Relaxed structures from a DFT study of CH3NHCH2 adsorbed on Rh(111)

They can include metastable forms and reference structures, such as a clean host or a free molecule. Learned potentials proposed many of the starting structures, and made any amorphous part.

A slab (C2H6NRh64), relaxed in rev-vdW-DF2 with the first 32 atoms held:
73
Lattice="10.7803 0 0 -5.3901 9.336 0 0 0 25" pbc="T T F"
Rh 0 1.556 6
Rh 2.695 1.556 6
Rh 5.39 1.556 6
Rh 8.085 1.556 6
Rh -1.347 3.89 6
Rh 1.347 3.89 6
Rh 4.043 3.89 6
Rh 6.738 3.89 6
Rh -2.695 6.224 6
Rh 0 6.224 6
Rh 2.695 6.224 6
Rh 5.39 6.224 6
Rh -4.043 8.558 6
Rh -1.348 8.558 6
Rh 1.348 8.558 6
Rh 4.043 8.558 6
Rh 1.347 0.778 8.2
Rh 4.043 0.778 8.2
Rh 6.738 0.778 8.2
Rh 9.433 0.778 8.2
Rh 0 3.112 8.2
Rh 2.695 3.112 8.2
Rh 5.39 3.112 8.2
Rh 8.085 3.112 8.2
Rh -1.347 5.446 8.2
Rh 1.347 5.446 8.2
Rh 4.043 5.446 8.2
Rh 6.738 5.446 8.2
Rh -2.695 7.78 8.2
Rh 0 7.78 8.2
Rh 2.695 7.78 8.2
Rh 5.39 7.78 8.2
Rh 2.695 0.005 10.367
Rh 8.079 -0.001 10.373
Rh 10.771 0.007 10.363
Rh 1.335 2.342 10.363
Rh 4.043 2.334 10.361
Rh 6.741 2.327 10.378
Rh 9.409 2.327 10.397
Rh -0.007 4.675 10.368
Rh 2.683 4.678 10.366
Rh 5.386 4.668 10.364
Rh 8.08 4.668 10.365
Rh -1.348 7.009 10.366
Rh 1.344 7.018 10.38
Rh 4.033 7.005 10.358
Rh 6.734 7.006 10.364
Rh 0.01 9.335 10.378
Rh 0.005 1.563 12.533
Rh 2.677 1.569 12.53
Rh 5.34 1.583 12.516
Rh -1.353 3.906 12.533
Rh 1.337 3.9 12.534
Rh 4.025 3.904 12.53
Rh 6.723 3.912 12.526
Rh -2.702 6.23 12.53
Rh -0.009 6.239 12.534
Rh 2.689 6.231 12.531
Rh 5.383 6.226 12.528
Rh 4.07 8.539 12.513
Rh -4.047 8.565 12.532
Rh -1.367 8.563 12.533
Rh 8.073 1.555 12.63
Rh 1.345 8.588 12.658
C 1.596 9.19 14.636
N 7.852 1.047 14.68
H 8.813 0.769 14.911
H 6.003 0.099 15.061
H 2.059 8.342 15.161
H 6.417 2.472 15.272
H 8.114 2.959 15.536
C 7.407 2.121 15.594
H 7.349 1.74 16.627

A slab (C2H6NRh64), relaxed in rev-vdW-DF2 with the first 32 atoms held:
73
Lattice="10.7803 0 0 -5.3901 9.336 0 0 0 25" pbc="T T F"
Rh 0 1.556 6
Rh 2.695 1.556 6
Rh 5.39 1.556 6
Rh 8.085 1.556 6
Rh -1.347 3.89 6
Rh 1.347 3.89 6
Rh 4.043 3.89 6
Rh 6.738 3.89 6
Rh -2.695 6.224 6
Rh 0 6.224 6
Rh 2.695 6.224 6
Rh 5.39 6.224 6
Rh -4.043 8.558 6
Rh -1.348 8.558 6
Rh 1.348 8.558 6
Rh 4.043 8.558 6
Rh 1.347 0.778 8.2
Rh 4.043 0.778 8.2
Rh 6.738 0.778 8.2
Rh 9.433 0.778 8.2
Rh 0 3.112 8.2
Rh 2.695 3.112 8.2
Rh 5.39 3.112 8.2
Rh 8.085 3.112 8.2
Rh -1.347 5.446 8.2
Rh 1.347 5.446 8.2
Rh 4.043 5.446 8.2
Rh 6.738 5.446 8.2
Rh -2.695 7.78 8.2
Rh 0 7.78 8.2
Rh 2.695 7.78 8.2
Rh 5.39 7.78 8.2
Rh 2.695 0.005 10.363
Rh 5.384 0.024 10.396
Rh 8.076 0.004 10.365
Rh 10.773 0.001 10.364
Rh 1.345 2.339 10.358
Rh 4.035 2.342 10.374
Rh 6.72 2.333 10.377
Rh 9.424 2.338 10.364
Rh 0.004 4.673 10.366
Rh 2.7 4.663 10.379
Rh 5.374 4.66 10.378
Rh 8.075 4.669 10.362
Rh -1.347 7.008 10.363
Rh 1.345 7.005 10.371
Rh 4.038 6.999 10.367
Rh 6.73 7.001 10.367
Rh 2.647 1.545 12.511
Rh -0.013 1.56 12.528
Rh 8.094 1.558 12.526
Rh -1.347 3.898 12.53
Rh 1.337 3.893 12.53
Rh 6.766 3.914 12.513
Rh -2.695 6.232 12.532
Rh -0.004 6.229 12.535
Rh 2.694 6.225 12.535
Rh 5.384 6.236 12.532
Rh -4.05 8.556 12.535
Rh -1.36 8.553 12.53
Rh 1.348 8.553 12.533
Rh 4.036 8.562 12.532
Rh 5.38 1.566 12.632
Rh 4.055 3.879 12.663
C 4.42 3.342 14.64
N 5.032 2.001 14.681
H 4.316 1.3 14.908
H 5.112 4.076 15.077
H 3.449 3.351 15.157
H 6.977 2.545 15.283
H 6.563 0.828 15.54
C 6.182 1.855 15.599
H 5.874 2.091 16.632
